Relaxed surfaces of Ti3Nb2B6 (Cmmm)

Miller indices refer to the conventional cell with roughly a = 3.1 Å, b = 22.6 Å, c = 3.3 Å. A slab's termination, or an adsorbate's site, needn't be the most stable one. Unless it was free, the lattice is the bulk crystal's, which may come from another functional.

A (010) slab (6 B, 2 Nb and 3 Ti atoms), relaxed in r2SCAN with the first 5 atoms held:
11
Lattice="3.073 0 0 0 3.2749 0 0 0 24.2564" pbc="T T F"
Nb 0 1.637 6.147
B 1.536 0 6.963
B 0 0 7.873
Nb 1.536 1.637 8.691
Ti 0 0 10.537
B 1.536 1.637 11.236
B 0 1.637 12.155
Ti 1.536 0 13.042
B 0 1.637 13.925
B 1.536 1.637 14.824
Ti 0 0 15.507

A (010) slab with O added as an adsorbate (24 B, 8 Nb, 1 O and 12 Ti atoms), relaxed in r2SCAN with the first 20 atoms held:
45
Lattice="0 6.5498 0 -6.146 -3.2749 0 0 0 24.2564" pbc="T T F"
Nb -3.073 -1.637 6.147
Nb -3.073 1.637 6.147
Nb 0 1.637 6.147
Nb 0 4.912 6.147
B -4.609 0 6.963
B -1.536 0 6.963
B -4.609 3.275 6.963
B -1.536 3.275 6.963
B -3.073 0 7.873
B 0 0 7.873
B -3.073 3.275 7.873
B 0 3.275 7.873
Nb -4.609 -1.637 8.691
Nb -4.609 1.637 8.691
Nb -1.536 1.637 8.691
Nb -1.536 4.912 8.691
Ti -3.073 0 10.537
Ti 0 0 10.537
Ti -3.073 3.275 10.537
Ti 0 3.275 10.537
B -4.609 -1.637 11.226
B -4.609 1.637 11.237
B -1.539 1.637 11.237
B -1.534 4.912 11.237
B -3.073 -1.637 12.145
B 0 1.637 12.145
B -3.07 1.637 12.161
B -0.003 4.912 12.161
Ti -4.609 0.018 13.036
Ti -1.536 0 13.046
Ti -4.609 3.257 13.036
Ti -1.536 3.275 13.046
B -0.02 1.637 13.889
B -3.053 4.912 13.889
B -3.067 1.637 13.952
B -0.006 4.912 13.952
B -4.609 -1.637 14.694
B -1.534 1.637 14.839
B -1.539 4.912 14.839
B -4.609 1.637 14.861
Ti -6.112 -3.225 15.508
Ti -6.112 -0.05 15.508
Ti -3.107 -0.05 15.508
Ti -3.107 3.325 15.508
O -4.609 -1.637 16.185

A (010) slab with O added as an adsorbate (24 B, 8 Nb, 1 O and 12 Ti atoms), relaxed in r2SCAN with the first 24 atoms held:
45
Lattice="0 6.5498 0 -6.146 -3.2749 0 0 0 24.2564" pbc="T T F"
Ti -3.073 0 6.212
Ti 0 0 6.212
Ti -3.073 3.275 6.212
Ti 0 3.275 6.212
B -4.609 -1.637 6.897
B -4.609 1.637 6.897
B -1.536 1.637 6.897
B -1.536 4.912 6.897
B -3.073 -1.637 7.795
B -3.073 1.637 7.795
B 0 1.637 7.795
B 0 4.912 7.795
Ti -4.609 0 8.684
Ti -1.536 0 8.684
Ti -4.609 3.275 8.684
Ti -1.536 3.275 8.684
B -3.073 -1.637 9.557
B -3.073 1.637 9.557
B 0 1.637 9.557
B 0 4.912 9.557
B -4.609 -1.637 10.479
B -4.609 1.637 10.479
B -1.536 1.637 10.479
B -1.536 4.912 10.479
Ti -6.142 -3.272 11.182
Ti -6.142 -0.003 11.182
Ti -3.077 0.002 11.182
Ti -3.077 3.272 11.182
Nb -4.611 -1.637 13.041
Nb -4.608 1.638 13.041
Nb -1.537 1.637 13.02
Nb -1.536 4.912 13.007
B -6.139 0.01 13.819
B -3.08 -0.01 13.82
B -6.139 3.264 13.82
B -3.08 3.286 13.819
B -1.537 0.027 14.712
B -1.536 3.247 14.712
B -4.609 0 14.809
B -4.61 3.275 14.809
Nb -3.066 1.637 15.517
Nb -0.007 1.637 15.517
Nb -2.935 4.911 15.668
Nb -0.139 4.912 15.668
O -1.536 4.91 17.063
